Relaxed structures from a DFT study of the Σ5 (210)[001] symmetric tilt grain boundary in bcc Ta

They can include metastable forms and reference structures, such as a clean host or a free molecule. Learned potentials proposed many of the starting structures, and made any amorphous part.

The cleaved cell (Ta112), relaxed in r2SCAN:
112
Lattice="9.9145 0 0 0 7.3898 0 0 0 41.1144" pbc="T T F"
Ta 1.266 0.92 7.116
Ta 0.28 3.811 7.23
Ta 3.779 0.727 7.673
Ta 9.365 6.394 7.824
Ta 6.21 6.573 7.872
Ta 2.202 5.633 8.034
Ta 7.615 4.208 8.345
Ta 4.648 4.263 8.404
Ta 9.286 1.914 8.976
Ta 2.258 2.782 8.958
Ta 6.111 1.848 9.09
Ta 1.379 0.029 9.892
Ta 4.425 7.017 9.97
Ta 7.817 7.047 9.981
Ta 9.83 4.735 10.106
Ta 6.149 4.812 10.623
Ta 2.835 4.879 10.726
Ta 4.452 2.604 11.278
Ta 7.837 2.661 11.284
Ta 1.133 2.605 11.503
Ta 6.17 0.448 12.128
Ta 9.453 0.43 12.104
Ta 2.853 0.407 12.265
Ta 7.859 5.577 12.788
Ta 1.165 5.601 12.862
Ta 4.547 5.59 12.871
Ta 6.18 3.347 13.517
Ta 2.876 3.381 13.601
Ta 9.456 3.391 13.626
Ta 7.819 1.148 14.306
Ta 1.206 1.183 14.373
Ta 4.533 1.157 14.356
Ta 6.17 6.298 15.04
Ta 2.851 6.318 15.084
Ta 9.475 6.309 15.058
Ta 4.501 4.078 15.709
Ta 7.84 4.077 15.794
Ta 1.184 4.116 15.882
Ta 6.123 1.85 16.544
Ta 9.506 1.901 16.542
Ta 2.939 1.914 16.676
Ta 1.242 7.045 17.231
Ta 7.832 7.046 17.177
Ta 4.538 7.008 17.288
Ta 6.071 4.717 17.872
Ta 2.88 4.821 17.964
Ta 9.337 4.892 18.249
Ta 7.778 2.451 18.704
Ta 1.269 2.729 18.847
Ta 9.544 0.518 19.298
Ta 2.855 0.445 19.374
Ta 4.832 2.506 19.472
Ta 6.321 7.293 19.521
Ta 4.288 5.303 20.271
Ta 1.449 5.63 20.341
Ta 6.941 4.33 20.403
Ta 9.642 3.394 20.981
Ta 8.717 6.254 21.159
Ta 0.799 0.739 21.747
Ta 4.151 0.75 21.703
Ta 7.436 1.605 21.719
Ta 2.465 3.107 21.752
Ta 6.143 6.255 22.269
Ta 5.224 3.395 22.463
Ta 7.92 4.333 23.029
Ta 3.498 5.64 23.096
Ta 0.652 5.312 23.171
Ta 8.536 7.288 23.916
Ta 0.121 2.507 23.966
Ta 2.098 0.454 24.078
Ta 5.33 0.51 24.147
Ta 3.703 2.723 24.612
Ta 7.093 2.448 24.737
Ta 5.556 4.903 25.164
Ta 2.074 4.809 25.458
Ta 8.802 4.717 25.563
Ta 0.427 6.999 26.164
Ta 3.714 7.043 26.215
Ta 7.041 7.055 26.278
Ta 2.027 1.915 26.79
Ta 5.361 1.911 26.906
Ta 8.763 1.858 26.876
Ta 3.776 4.134 27.562
Ta 7.034 4.075 27.624
Ta 0.468 4.096 27.721
Ta 2.108 6.339 28.388
Ta 5.398 6.32 28.397
Ta 8.718 6.309 28.406
Ta 0.446 1.157 29.078
Ta 3.732 1.168 29.07
Ta 7.055 1.155 29.092
Ta 2.106 3.377 29.818
Ta 5.398 3.393 29.801
Ta 8.708 3.378 29.851
Ta 0.451 5.6 30.636
Ta 3.751 5.605 30.608
Ta 7.054 5.598 30.621
Ta 2.1 0.42 31.339
Ta 5.4 0.421 31.344
Ta 8.71 0.415 31.351
Ta 0.449 2.656 32.038
Ta 3.747 2.661 32.022
Ta 7.054 2.655 32.025
Ta 2.104 4.927 32.813
Ta 5.4 4.927 32.803
Ta 8.698 4.921 32.819
Ta 0.448 7.134 33.499
Ta 3.754 7.147 33.502
Ta 7.046 7.139 33.508
Ta 2.1 1.914 33.998
Ta 5.404 1.928 33.995
Ta 8.698 1.913 33.998
